Relaxed structures: AlCd on amorphous SiO2

The learned potential PET-MAD made the oxide and the electrode by melting and quenching. DFT then relaxed the atoms toward forces of 0.1 eV/Å.

A periodic stack of oxide and electrode (Al32Cd31O68Si34), relaxed in r2SCAN:
165
Lattice="10.5 0 0 0 10.5 0 0 0 25.1857" pbc="T T T"
Si 6.314 5.392 0.436
O 8.684 2.994 0.607
Si 3.501 6.388 0.628
O 5.074 10.114 0.839
Si 3.774 0.612 1.003
O 2.702 5.001 0.973
O 5.035 6.144 1.008
Si 0.025 7.553 1.041
O 7.654 10.306 0.996
O 8.901 7.621 1.086
O 0.381 5.975 1.155
O 0.62 3.266 1.421
O 2.492 10.202 1.38
O 3.031 7.609 1.548
O 7.428 5.334 1.62
Si 1.273 4.746 1.698
Si 9.634 2.726 1.884
O 3.894 1.732 2.183
Si 8.097 6.703 2.157
O 0.728 8.439 2.232
Si 2.304 8.859 2.235
O 9.485 1.145 2.346
Si 7.989 0.434 2.457
O 7.045 1.707 2.758
O 6.892 7.543 2.828
O 9.149 3.686 3.089
O 9.255 6.451 3.25
O 1.374 4.786 3.321
O 5.358 3.572 3.515
Si 4.165 2.405 3.645
O 3.031 9.178 3.681
O 7.664 9.867 3.669
Si 6.465 2.456 4.068
O 3.141 6.683 4.168
Si 7 8.442 4.161
O 2.781 2.834 4.376
O 5.2 1.499 4.6
Si 9.131 3.697 4.707
Si 1.571 3.882 4.662
Si 3.804 8.12 4.65
O 5.416 8.409 4.726
Si 9.338 6.662 4.84
O 7.721 2.883 5.033
O 0.154 3.156 5.075
O 0.399 7.073 5.197
O 8.125 7.741 5.165
Si 1.964 6.59 5.348
O 9.001 5.167 5.399
O 1.941 5.022 5.79
O 2.846 7.891 6.101
Cd 5.034 10.221 7.914
Cd 6.088 7.435 8.039
Al 2.903 8.378 8.062
Cd 7.096 1.777 8.402
Cd 10.062 1.198 8.501
Cd 8.076 9.43 8.451
Cd 4.162 2.487 8.642
Cd 9.105 3.958 8.58
Cd 6.255 4.538 8.631
Al 2.248 0.438 8.663
Al 0.297 8.965 8.737
Al 3.833 5.923 8.758
Cd 1.173 6.419 9.212
Al 8.962 6.705 9.24
Al 2.757 4.124 10.36
Al 4.37 8.245 10.381
Cd 6.609 0.029 10.755
Cd 1.148 1.86 10.92
Cd 7.092 7.672 10.943
Al 1.848 9.24 10.868
Cd 3.88 0.589 10.984
Al 7.83 4.925 10.969
Al 5.113 5.615 10.989
Cd 8.67 2.135 11.052
Cd 0.117 4.566 11.079
Cd 9.474 9.235 11.159
Cd 5.707 2.797 11.378
Al 2.461 6.686 11.769
Al 3.652 4.436 12.916
Cd 9.916 0.641 13.161
Cd 5.06 7.486 13.195
Al 0.808 8.523 13.217
Al 2.236 0.42 13.277
Al 6.627 4.852 13.327
Cd 7.406 9.191 13.375
Cd 9.406 5.427 13.52
Al 5 0.121 13.62
Cd 1.15 3.251 13.63
Al 7.325 1.608 13.661
Al 5.057 2.809 14.407
Cd 1.91 6.077 14.481
Cd 3.186 8.778 14.969
Al 7.441 6.886 15.106
Al 4.744 5.549 15.212
Al 10.136 7.455 15.424
Al 0.674 10.126 15.589
Cd 9.399 1.915 15.732
Al 8.441 9.731 15.778
Al 7.52 4.049 15.894
Cd 1.869 2.091 16.236
Al 4.303 0.881 16.303
Cd 0.004 4.415 16.285
Cd 5.722 8.895 16.37
Al 6.848 1.395 16.825
Al 2.712 4.734 16.875
Al 5.055 3.524 17.035
Al 6.16 6.007 17.421
Al 8.807 6.249 17.475
Cd 3.606 7.302 17.532
Cd 2.452 9.971 17.833
Cd 10.304 8.803 18.083
Al 0.956 6.319 18.197
Al 7.701 9.586 18.239
O 7.208 0.856 18.692
O 9.223 2.038 19.66
O 1.543 2.074 19.931
Si 7.681 1.655 20.037
O 4.217 2.588 20.226
O 6.14 7.068 20.166
Si 6.679 8.611 20.165
O 6.796 2.99 20.284
O 1.204 5.962 20.415
Si 0.032 2.189 20.561
Si 2.811 2.3 20.951
Si 5.415 3.312 21.055
O 5.653 9.635 21.078
O 10.4 3.688 21.232
O 5.152 4.899 21.163
O 7.59 0.842 21.453
Si 1.143 4.658 21.531
Si 6.015 6.213 21.527
O 7.8 8.723 21.455
O 0.009 1.005 21.64
O 2.431 3.708 21.71
Si 1.421 7.01 21.729
O 2.948 7.47 21.738
O 3.037 1.106 22.013
O 7.459 5.683 22.061
O 0.519 8.283 22.096
Si 6.936 9.968 22.069
O 5.326 2.724 22.583
O 5.323 7.19 22.636
O 1.098 5.742 22.747
Si 3.875 7.778 23.034
Si 10.495 0.735 23.214
Si 2.961 0.31 23.416
O 7.721 2.88 23.364
O 9.009 7.36 23.378
O 3.72 9.367 23.374
Si 8.221 5.999 23.452
Si 10.123 8.472 23.455
O 9.5 9.982 23.508
O 1.392 0.131 23.72
O 6.646 9.933 23.675
O 10.196 2.171 23.898
Si 6.21 2.82 23.925
O 9.243 4.806 23.916
Si 9.023 3.232 24.232
O 3.356 6.877 24.279
O 7.054 6.281 24.517
O 3.505 1.186 24.683
O 0.491 8.169 24.801
O 6.146 1.599 24.94
O 5.822 4.054 24.884
Si 6.407 0.039 25.169

A periodic stack of oxide and electrode (Al32Cd31O68Si34), relaxed in r2SCAN:
165
Lattice="10.5 0 0 0 10.5 0 0 0 27.1457" pbc="T T T"
O 6.563 6.841 0.099
O 4.975 4.701 0.382
Si 3.19 7.829 0.474
Si 4.846 3.146 0.802
O 6.363 2.587 0.92
O 9.041 3.272 0.854
Si 10.421 4.147 0.958
Si 5.553 6.048 1.067
O 6.876 9.296 1.148
O 1.251 3.266 1.253
O 4.311 7.043 1.341
O 2.461 8.861 1.467
Si 7.812 2.559 1.657
O 2.148 0.941 1.949
O 8.207 1.01 1.867
O 3.859 3.03 2.096
Si 2.305 2.521 2.226
O 10.189 5.171 2.191
Si 7.666 10.06 2.33
O 6.395 5.628 2.391
Si 2.229 9.967 2.601
O 8.903 9.111 2.717
O 7.548 3.309 3.078
O 0.884 9.592 3.387
Si 7.068 4.769 3.588
O 6.689 10.277 3.601
Si 9.981 5.667 3.711
O 3.423 10.011 3.698
O 1.931 2.863 3.759
O 10.368 7.217 3.794
Si 10.063 8.782 3.784
O 8.416 5.484 4.151
O 4.465 6.857 4.338
O 5.881 4.608 4.713
O 0.535 4.912 4.685
O 10.178 1.266 4.849
Si 1.741 3.891 4.984
O 3.177 4.633 5.247
Si 4.566 5.432 5.162
Si 6.415 10.216 5.191
O 9.562 9.224 5.265
Si 3.525 10.278 5.293
O 4.999 0.462 5.525
O 6.178 8.631 5.59
Si 4.796 7.792 5.657
Si 9.315 0.225 5.826
O 2.246 0.586 5.829
O 7.699 0.376 5.964
Si 0.857 1.407 6.034
O 3.593 8.803 6.013
O 1.296 2.954 6.242
O 4.867 6.364 6.572
O 10.326 0.621 7.087
Cd 6.488 3.328 8.339
Al 5.221 5.833 8.452
Cd 3.648 3.368 8.652
Cd 7.915 5.873 8.731
Cd 4.782 0.737 9.134
Cd 9.123 3.386 9.591
Cd 4.737 8.367 9.662
Cd 2.841 6.051 9.792
Cd 10.473 6.171 9.81
Cd 1.654 8.693 9.772
Cd 7.153 10.012 9.767
Al 2.152 0.948 9.964
Al 1.322 3.519 10.057
Al 10.042 0.888 10.311
Al 9.431 8.744 10.303
Al 5.468 4.635 10.977
Cd 6.837 2.042 11.057
Cd 7.01 7.367 11.242
Al 4.129 2.074 11.62
Cd 3.524 9.781 11.961
Al 4.437 7.01 12.104
Al 3.066 4.57 12.249
Al 0.227 4.659 12.241
Cd 7.962 4.797 12.198
Al 1.414 2.112 12.378
Al 9.552 7.178 12.394
Cd 0.557 9.768 12.399
Al 7.956 10.055 12.502
Cd 9.136 2.223 12.638
Cd 1.783 7.167 12.842
Cd 5.708 3.57 13.633
Al 5.602 0.103 13.706
Cd 6.444 7.537 14.19
Cd 3.345 1.757 14.372
Al 1.639 4.351 14.523
Al 3.971 5.771 14.58
Al 9.28 8.793 14.594
Cd 3.781 8.685 14.738
Cd 9.731 5.843 14.791
Cd 0.156 1.91 14.992
Al 1.388 9.954 15.02
Al 7.929 0.71 15.057
Cd 8.175 3.461 15.374
Al 6.148 5.147 16.025
Al 5.738 2.071 16.099
Al 5.805 9.86 16.374
Al 7.745 7.38 16.561
Al 2.037 6.035 16.656
Al 3.743 3.903 16.764
Al 3.144 1.056 17.005
Cd 10.438 7.853 16.971
Al 4.689 7.261 17.111
Al 2.424 8.783 17.192
Cd 1.058 3.382 17.368
Al 8.445 9.97 17.367
Cd 0.486 0.436 17.584
Cd 9.259 5.132 17.579
Cd 8.771 2.272 18.039
Al 6.604 6 18.574
Al 4.317 9.805 18.64
Cd 5.861 3.455 18.737
Al 6.618 8.553 18.73
Cd 6.51 0.823 19.074
O 10.271 7.163 20.019
O 0.613 1.76 20.679
O 0.123 4.532 20.892
O 1.345 9.527 20.96
Si 10.101 6.023 21.246
Si 0.287 8.268 21.155
Si 0 3.035 21.527
Si 1.251 0.554 21.611
O 9.417 8.954 21.692
O 8.954 2.707 21.783
O 8.606 5.908 21.891
O 2.594 1.277 22.214
O 0.568 6.997 22.207
O 6.385 2.515 22.408
O 3.443 6.581 22.497
O 6.244 7.05 22.624
O 8.044 0.346 22.689
Si 7.892 1.934 22.703
O 0.222 0.364 22.867
O 0.829 3.079 22.933
O 3.256 3.958 22.916
Si 9.37 9.971 22.937
Si 7.54 6.172 23.089
Si 2.365 2.61 23.166
Si 4.776 7.124 23.314
O 6.877 4.83 23.672
Si 3.191 5.409 23.657
Si 6.495 3.3 23.868
O 4.547 8.617 23.872
O 7.884 2.498 24.26
O 8.297 6.877 24.325
O 9.373 9.261 24.363
O 4.53 5.954 24.478
O 2.713 2.147 24.672
O 1.947 5.406 24.699
O 5.238 2.992 24.8
O 4.624 0.395 25.109
Si 9.266 7.864 25.148
Si 4.161 1.908 25.343
Si 4.814 9.315 25.302
O 0.212 7.215 25.356
O 6.334 9.017 25.753
Si 1.15 6.059 25.961
O 3.821 8.705 26.417
O 8.658 8.203 26.61
O 0.231 4.957 26.733
O 4.036 2.229 26.905
O 2.162 6.735 27.026
Si 7.103 8.345 27.003

A periodic stack of oxide and electrode (Al32Cd31O68Si34), relaxed in r2SCAN:
165
Lattice="10.5 0 0 0 10.5 0 0 0 27.9598" pbc="T T T"
O 4.431 1.859 0.095
O 7.503 8.813 0.544
Si 8.922 8.036 0.779
O 2.341 0.695 1.102
Si 6.045 9.285 1.05
O 9.79 9.147 1.524
Si 5.033 1.715 1.584
O 5.86 0.321 1.663
O 9.137 6.683 1.699
O 5.653 3.147 2.148
O 5.785 8.156 2.154
O 0.223 0.815 2.36
O 1.241 6.46 2.389
O 3.389 4.773 2.482
Si 1.829 1.122 2.615
O 3.733 1.988 2.669
Si 10.186 6.092 2.815
Si 9.757 10.134 2.772
Si 4.291 3.545 3.033
O 10.123 4.475 2.982
Si 2.622 6.068 3.158
O 8.299 0.227 3.257
O 1.432 2.583 3.315
O 3.698 7.264 3.298
Si 5.214 7.764 3.577
O 2.368 10.487 3.686
Si 0.073 3.244 3.955
O 10.335 9.349 4.061
O 9.2 2.43 4.295
O 9.797 6.675 4.281
O 6.114 6.647 4.364
O 5.356 9.104 4.484
Si 8.235 1.153 4.615
O 4.528 3.817 4.59
O 2.168 5.754 4.664
O 6.684 1.531 5.029
Si 2.666 10.447 5.282
O 3.805 1.133 5.427
O 0.652 3.711 5.409
Si 10.253 9.764 5.62
O 8.992 0.295 5.8
Si 1.542 4.959 5.91
Si 9.666 6.822 5.888
Si 5.338 1.367 5.998
Si 6.46 6.515 5.966
O 3.394 9.169 6.037
O 1.182 10.482 6.003
Si 5.033 9.113 6.086
Si 4.492 4.107 6.198
O 8.08 6.436 6.234
O 9.938 8.358 6.381
O 5.601 5.25 6.515
O 0.387 5.937 6.585
O 2.944 4.469 6.673
O 5.774 7.816 6.707
O 5.618 10.463 6.787
O 5.115 2.738 6.851
Cd 7.944 8.119 9.792
Cd 8.802 0.461 9.934
Cd 0.564 8.691 9.915
Cd 3.961 1.934 10.038
Cd 9.458 3.246 9.999
Cd 1.117 1.122 10.095
Al 10.31 5.962 10.112
Al 7.36 5.369 10.231
Al 1.953 4.068 10.297
Al 6.662 2.617 10.375
Al 2.603 6.691 10.43
Al 3.311 9.463 10.367
Al 5.991 10.231 10.397
Al 4.691 4.747 10.492
Al 5.308 7.456 10.518
Cd 9.25 9.124 12.184
Al 8.513 6.463 12.397
Cd 0.061 4.303 12.519
Al 1.507 9.888 12.472
Al 7.425 0.805 12.553
Cd 2.072 2.248 12.578
Cd 4.308 0.227 12.72
Cd 7.84 3.707 12.66
Cd 0.779 7.057 12.677
Cd 5.011 2.95 12.835
Al 3.012 5.005 12.821
Al 3.575 7.771 12.773
Al 5.731 5.809 12.898
Cd 6.463 8.545 12.923
Al 9.959 0.25 14.115
Al 7.968 2.075 14.851
Cd 0.214 2.758 14.958
Cd 7.717 6.539 14.993
Cd 1.77 8.246 15.041
Cd 2.172 0.568 15.064
Cd 3.924 6.197 15.181
Cd 4.584 9.075 15.15
Cd 6.047 4.152 15.334
Al 7.277 9.998 15.265
Cd 2.926 3.527 15.401
Cd 0.496 5.636 15.357
Cd 4.992 1.422 15.458
Al 9.628 8.458 15.555
Cd 8.805 4.075 16.562
Al 9.431 0.574 16.704
Al 6.978 1.903 17.394
Al 7.566 8.3 17.403
Al 6.725 5.744 17.631
Cd 2.643 9.573 17.64
Al 5.442 10.197 17.698
Cd 1.217 1.431 17.836
Al 4.042 4.87 17.797
Al 9.68 6.404 17.806
Cd 4.726 7.586 17.791
Cd 1.953 6.819 17.86
Al 10.331 8.998 18.146
Cd 3.846 2.096 18.189
Cd 1.132 4.188 18.442
Al 9.339 2.357 18.758
Al 7.978 10.411 18.883
Al 6.068 3.689 19.132
Al 8.568 4.698 19.459
Al 5.915 1.193 19.895
O 7.241 0.021 20.642
Si 10.349 9.335 20.593
O 10.47 0.448 20.997
O 6.485 8.052 21.252
O 1.208 8.713 21.273
O 9.05 8.806 21.502
Si 7.507 9.268 21.669
O 2.301 6.383 21.763
O 3.88 8.409 21.838
O 4.868 5.932 21.858
Si 5.228 7.512 22.115
Si 2.317 7.97 22.131
O 0.687 2.606 22.217
Si 0.161 1.095 22.448
O 2.942 3.967 22.445
Si 3.438 5.498 22.521
Si 1.549 3.565 23.188
O 7.151 9.681 23.204
O 1.099 0.234 23.518
O 9.363 0.954 23.476
O 0.682 4.88 23.621
O 5.64 7.65 23.683
O 2.057 8.074 23.742
O 3.52 5.951 24.092
Si 6.472 8.828 24.411
Si 10.347 0.221 24.607
O 1.891 2.786 24.562
Si 2.695 7.109 24.89
O 9.595 6.482 25.018
Si 0.331 5.427 25.122
O 9.96 9.25 25.143
O 5.444 9.717 25.301
O 7.604 8.18 25.366
O 1.554 6.316 25.723
Si 9.168 7.919 25.673
O 0.076 1.295 25.814
Si 0.989 2.652 25.905
O 3.545 7.995 25.934
O 0.148 4.061 26.03
Si 4.281 9.363 26.385
O 3.199 0.069 26.575
O 2.011 2.428 27.13
O 9.449 7.731 27.252
Si 2.96 1.243 27.678
O 4.979 9.135 27.822
